Relaxed structures: I4/mmm In(001) on P-4m2 CdZnTe2(100) [zincblende (110)]

8 cells of In(001) on 3 of CdZnTe2(100), with [100] along [001]; the film is strained by +0.5% and −3.5% in the plane and +3.5% along its normal. The learned potential PET-MAD placed the film on the substrate, for up to three pairs of terminations. DFT then relaxed up to 6 Å on each side of the interface, with the rest of the substrate held and the rest of the film rigid, and the same atoms of each slab alone.

The interface (Cd15In40Te30Zn15), relaxed in r2SCAN+rVV10:
100
Lattice="0 6.3806 0 -13.2915 0 0 0 0 46.08" pbc="T T F"
Te -8.863 1.645 6.829
Te -4.432 1.645 6.829
Te -0.002 1.645 6.829
Zn -11.079 2.778 7.618
Zn -6.649 2.778 7.618
Zn -2.219 2.778 7.618
Cd -13.29 0.088 9.173
Cd -8.86 0.088 9.173
Cd -4.429 0.088 9.173
Te -11.077 4.718 9.342
Te -6.646 4.718 9.342
Te -2.216 4.718 9.342
Te -8.861 1.727 11.497
Te -4.431 1.727 11.497
Te 0 1.727 11.497
Zn -11.076 3.19 11.497
Zn -6.646 3.19 11.497
Zn -2.215 3.19 11.497
Cd -8.861 0 13.713
Cd -4.431 0 13.713
Cd 0 0 13.713
Te -11.076 4.653 13.713
Te -6.646 4.653 13.713
Te -2.215 4.653 13.713
Te -8.861 1.727 15.928
Te -4.431 1.727 15.928
Te 0 1.727 15.928
Zn -11.076 3.19 15.928
Zn -6.646 3.19 15.928
Zn -2.215 3.19 15.928
Cd -8.861 0 18.143
Cd -4.431 0 18.143
Cd 0 0 18.143
Te -11.076 4.653 18.143
Te -6.646 4.653 18.143
Te -2.215 4.653 18.143
Te -8.861 1.727 20.358
Te -4.431 1.727 20.358
Te 0 1.727 20.358
Zn -11.076 3.19 20.358
Zn -6.646 3.19 20.358
Zn -2.215 3.19 20.358
Te -11.084 4.682 22.535
Te -6.644 4.682 22.534
Te -2.22 4.684 22.528
Cd -8.864 0.02 22.607
Cd -4.434 0.038 22.627
Cd -0.006 0.033 22.62
Zn -11.087 3.194 24.703
Zn -6.644 3.198 24.707
Zn -2.223 3.186 24.691
Te -8.865 1.741 24.835
Te -4.437 1.745 24.872
Te -0.006 1.74 24.863
Te -2.225 4.799 26.777
Te -11.074 4.648 26.889
Te -6.672 4.695 26.866
Cd -8.888 0.118 27.134
Cd -13.258 0.127 27.193
Cd -4.474 0.148 27.219
In -9.029 3.97 29.49
In -2.403 0.727 29.634
In -2.407 3.794 29.582
In -12.442 3.904 29.614
In -5.63 3.86 29.62
In -5.687 0.789 29.817
In -12.414 0.822 29.863
In -9.023 0.877 29.878
In -4.029 5.41 31.949
In -0.777 5.444 31.943
In -10.707 5.474 31.918
In -7.365 5.467 31.92
In -0.776 2.342 32.046
In -10.716 2.423 31.984
In -7.354 2.419 32
In -4.029 2.287 32.058
In -12.366 2.377 34.622
In -9.044 2.377 34.622
In -5.721 2.377 34.622
In -2.398 2.377 34.622
In -12.366 5.567 34.622
In -9.044 5.567 34.622
In -5.721 5.567 34.622
In -2.398 5.567 34.622
In -10.705 0.773 37.023
In -7.382 0.773 37.023
In -4.059 0.773 37.023
In -0.737 0.773 37.023
In -10.705 3.963 37.023
In -7.382 3.963 37.023
In -4.059 3.963 37.023
In -0.737 3.963 37.023
In -12.367 2.372 39.435
In -9.044 2.372 39.435
In -5.721 2.372 39.435
In -2.398 2.372 39.435
In -12.367 5.562 39.435
In -9.044 5.562 39.435
In -5.721 5.562 39.435
In -2.398 5.562 39.435

The strained slab of I4/mmm In(001) alone (In40), relaxed in r2SCAN+rVV10:
40
Lattice="0 6.3806 0 -13.2915 0 0 0 0 23.04" pbc="T T F"
In -12.369 0.415 6.644
In -9.045 0.416 6.645
In -5.722 0.407 6.645
In -2.401 0.419 6.645
In -12.358 3.605 6.645
In -9.034 3.606 6.643
In -5.706 3.597 6.643
In -2.386 3.609 6.643
In -10.703 2.015 9.066
In -7.38 2.011 9.065
In -4.058 2.022 9.067
In -0.735 2.016 9.067
In -10.702 5.205 9.066
In -7.379 5.2 9.065
In -4.057 5.211 9.067
In -0.735 5.207 9.066
In -12.364 0.485 11.52
In -9.041 0.485 11.52
In -5.719 0.485 11.52
In -2.396 0.485 11.52
In -12.364 3.675 11.52
In -9.041 3.675 11.52
In -5.719 3.675 11.52
In -2.396 3.675 11.52
In -10.703 2.072 13.92
In -7.38 2.072 13.92
In -4.058 2.072 13.92
In -0.735 2.072 13.92
In -10.703 5.262 13.92
In -7.38 5.262 13.92
In -4.058 5.262 13.92
In -0.735 5.262 13.92
In -12.365 0.48 16.332
In -9.042 0.48 16.332
In -5.719 0.48 16.332
In -2.396 0.48 16.332
In -12.365 3.671 16.332
In -9.042 3.671 16.332
In -5.719 3.671 16.332
In -2.396 3.671 16.332

The interface (Cd15In40Te30Zn15), relaxed in r2SCAN+rVV10:
100
Lattice="0 6.3806 0 -13.2915 0 0 0 0 46.08" pbc="T T F"
Te -11.08 4.465 6.935
Te -6.65 4.465 6.935
Te -2.219 4.465 6.935
Cd -8.865 5.92 7.654
Cd -4.434 5.92 7.654
Cd -0.004 5.92 7.654
Zn -11.079 3.23 9.241
Zn -6.648 3.23 9.241
Zn -2.218 3.23 9.241
Te -8.864 1.747 9.3
Te -4.434 1.747 9.3
Te -0.003 1.747 9.3
Cd -8.861 0 11.504
Cd -4.431 0 11.504
Cd 0 0 11.504
Te -11.076 4.653 11.504
Te -6.646 4.653 11.504
Te -2.215 4.653 11.504
Te -8.861 1.727 13.72
Te -4.431 1.727 13.72
Te 0 1.727 13.72
Zn -11.076 3.19 13.72
Zn -6.646 3.19 13.72
Zn -2.215 3.19 13.72
Cd -8.861 0 15.935
Cd -4.431 0 15.935
Cd 0 0 15.935
Te -11.076 4.653 15.935
Te -6.646 4.653 15.935
Te -2.215 4.653 15.935
Te -8.861 1.727 18.15
Te -4.431 1.727 18.15
Te 0 1.727 18.15
Zn -11.076 3.19 18.15
Zn -6.646 3.19 18.15
Zn -2.215 3.19 18.15
Cd -8.861 0 20.365
Cd -4.431 0 20.365
Cd 0 0 20.365
Te -11.076 4.653 20.365
Te -6.646 4.653 20.365
Te -2.215 4.653 20.365
Te -13.289 1.735 22.566
Te -8.853 1.731 22.575
Te -4.432 1.732 22.575
Zn -11.069 3.186 22.581
Zn -6.643 3.202 22.602
Zn -2.217 3.188 22.583
Cd -13.279 6.337 24.725
Te -11.068 4.634 24.804
Te -2.21 4.649 24.8
Te -6.642 4.673 24.827
Cd -8.866 6.356 24.759
Cd -4.421 6.361 24.762
Te -8.862 1.736 26.95
Te -4.414 1.775 26.932
Te -13.282 1.62 26.973
Zn -2.14 3.228 27.049
Zn -11.12 3.216 27.06
Zn -6.652 3.293 27.111
In -4.957 4.12 29.499
In -8.123 4.152 29.503
In -11.389 4.335 29.528
In -1.707 4.302 29.531
In -11.49 1.003 29.625
In -1.595 0.967 29.646
In -8.11 0.808 29.701
In -4.929 0.779 29.696
In -3.252 2.538 31.825
In -13.185 2.564 31.803
In -9.822 2.559 31.816
In -6.532 2.455 31.877
In -13.184 5.693 31.86
In -9.851 5.738 31.949
In -6.538 5.582 32.017
In -3.225 5.707 31.97
In -11.524 2.642 34.55
In -8.201 2.642 34.55
In -4.878 2.642 34.55
In -1.555 2.642 34.55
In -11.524 5.832 34.55
In -8.201 5.832 34.55
In -4.878 5.832 34.55
In -1.555 5.832 34.55
In -13.185 1.038 36.95
In -9.862 1.038 36.95
In -6.54 1.038 36.95
In -3.217 1.038 36.95
In -13.185 4.228 36.95
In -9.862 4.228 36.95
In -6.54 4.228 36.95
In -3.217 4.228 36.95
In -11.524 2.637 39.363
In -8.201 2.637 39.363
In -4.878 2.637 39.363
In -1.555 2.637 39.363
In -11.524 5.827 39.363
In -8.201 5.827 39.363
In -4.878 5.827 39.363
In -1.555 5.827 39.363
